Relaxed point defects in Y2NiOs3Si4 (P-4m2)

Each is one defect in a periodic cell, named by the atoms that it adds and removes. Nearby atoms may have rearranged, and its site needn't be the most stable one. Unless it was free, the lattice is the bulk crystal's, which may come from another functional.

One Y vacancy (Ni8Os24Si32Y15), relaxed in r2SCAN:
79
Lattice="-8.1411 -8.1411 0 0 8.1411 9.8054 -16.2822 16.2822 19.6109" pbc="T T T"
Os -2.031 -2.021 0.01
Y -4.071 -2.035 2.451
Si -10.16 -4.096 3.673
Si -6.101 -0.007 3.684
Os -10.184 -2.049 4.899
Si -8.141 -2.056 6.104
Si -12.212 -2.035 6.13
Si -4.063 2.035 6.111
Y -10.182 -0.007 7.315
Y -6.1 -0.007 7.315
Y -6.1 4.078 7.315
Y -2.04 4.08 7.362
Si -12.199 2.035 8.601
Si -8.141 2.035 8.575
Si -8.141 6.1 8.59
Si -4.071 6.106 8.607
Ni -8.141 0.002 9.776
Os -14.238 2.035 9.812
Os -10.168 2.035 9.788
Os -6.114 2.035 9.788
Ni -12.205 4.075 9.808
Ni -8.141 4.069 9.776
Ni -4.077 4.075 9.808
Os -10.173 6.092 9.815
Os -6.11 6.092 9.815
Ni -8.141 8.133 9.81
Ni -4.064 8.137 9.808
Si -10.15 4.04 11.019
Si -6.132 4.04 11.019
Si -6.101 8.134 11.016
Si -2.009 8.171 11.019
Y -12.212 6.106 12.257
Y -8.141 6.1 12.283
Y -8.141 10.176 12.267
Y -4.056 10.176 12.272
Si -18.322 4.077 13.489
Si -14.242 4.077 13.489
Si -10.181 8.135 13.489
Os -16.282 4.077 14.703
Os -12.203 4.077 14.703
Os -14.24 6.12 14.704
Os -12.22 8.135 14.703
Os -8.141 8.135 14.703
Os -14.274 10.176 14.741
Os -10.18 10.176 14.697
Os -6.103 10.176 14.697
Si -20.353 6.106 15.936
Si -16.282 6.127 15.909
Si -12.22 10.176 15.916
Si -8.141 10.176 15.917
Si -16.282 10.176 15.982
Y -10.182 12.219 17.12
Y -18.323 8.132 17.167
Y -14.242 8.132 17.167
Y -14.242 12.221 17.167
Si -20.365 10.176 18.406
Si -16.282 10.176 18.429
Si -12.212 14.247 18.412
Si -16.282 14.253 18.395
Os -18.326 10.176 19.617
Ni -16.282 12.219 19.615
Os -14.251 14.261 19.621
Ni -12.218 16.278 19.614
Si -18.323 12.218 20.821
Si -14.242 12.218 20.821
Si -14.273 16.313 20.825
Si -10.181 16.275 20.821
Y -16.282 14.253 22.089
Y -12.226 18.317 22.077
Si -22.404 12.187 23.283
Si -18.301 16.307 23.283
Si -14.263 16.307 23.283
Os -20.361 12.218 24.509
Os -22.381 14.233 24.51
Os -18.325 14.261 24.51
Os -20.345 16.276 24.509
Os -16.282 16.318 24.522
Os -18.29 18.317 24.547
Os -16.282 20.317 24.522
